Relaxed surfaces of ZrAu2Rh3 (R3m)

Miller indices refer to the conventional cell with roughly a = 5.2 Å, c = 13.1 Å. A slab's termination, or an adsorbate's site, needn't be the most stable one. Unless it was free, the lattice is the bulk crystal's, which may come from another functional.

A (0001) slab (4 Au, 6 Rh and 2 Zr atoms), relaxed in RPBE with the first 6 atoms held:
12
Lattice="5.2592 0 0 -2.6296 4.5546 0 0 0 22.016" pbc="T T F"
Au 0 0 6.528
Au 2.63 1.518 6.602
Zr 0 3.036 7.677
Rh 1.309 0.756 8.959
Rh 3.95 0.756 8.959
Rh 2.63 3.043 8.959
Au 0 3.036 10.624
Au 0 0 11.104
Zr 2.63 1.518 11.734
Rh 0 1.54 13.21
Rh -1.296 3.785 13.21
Rh 1.296 3.785 13.21

A (0001) slab with CO added as an adsorbate (4 Au, 1 C, 1 O, 6 Rh and 2 Zr atoms), relaxed in RPBE with the first 6 atoms held:
14
Lattice="5.2592 0 0 -2.6296 4.5546 0 0 0 22.016" pbc="T T F"
Au 0 0 6.528
Au 2.63 1.518 6.602
Zr 0 3.036 7.677
Rh 1.309 0.756 8.959
Rh 3.95 0.756 8.959
Rh 2.63 3.043 8.959
Au 0 3.037 10.632
Au 0 0 11.11
Zr 2.629 1.519 11.643
Rh -0.122 1.561 13.226
Rh 1.339 3.671 13.227
Rh -1.219 3.882 13.227
C -0.001 0.003 14.598
O -0.001 0.004 15.794
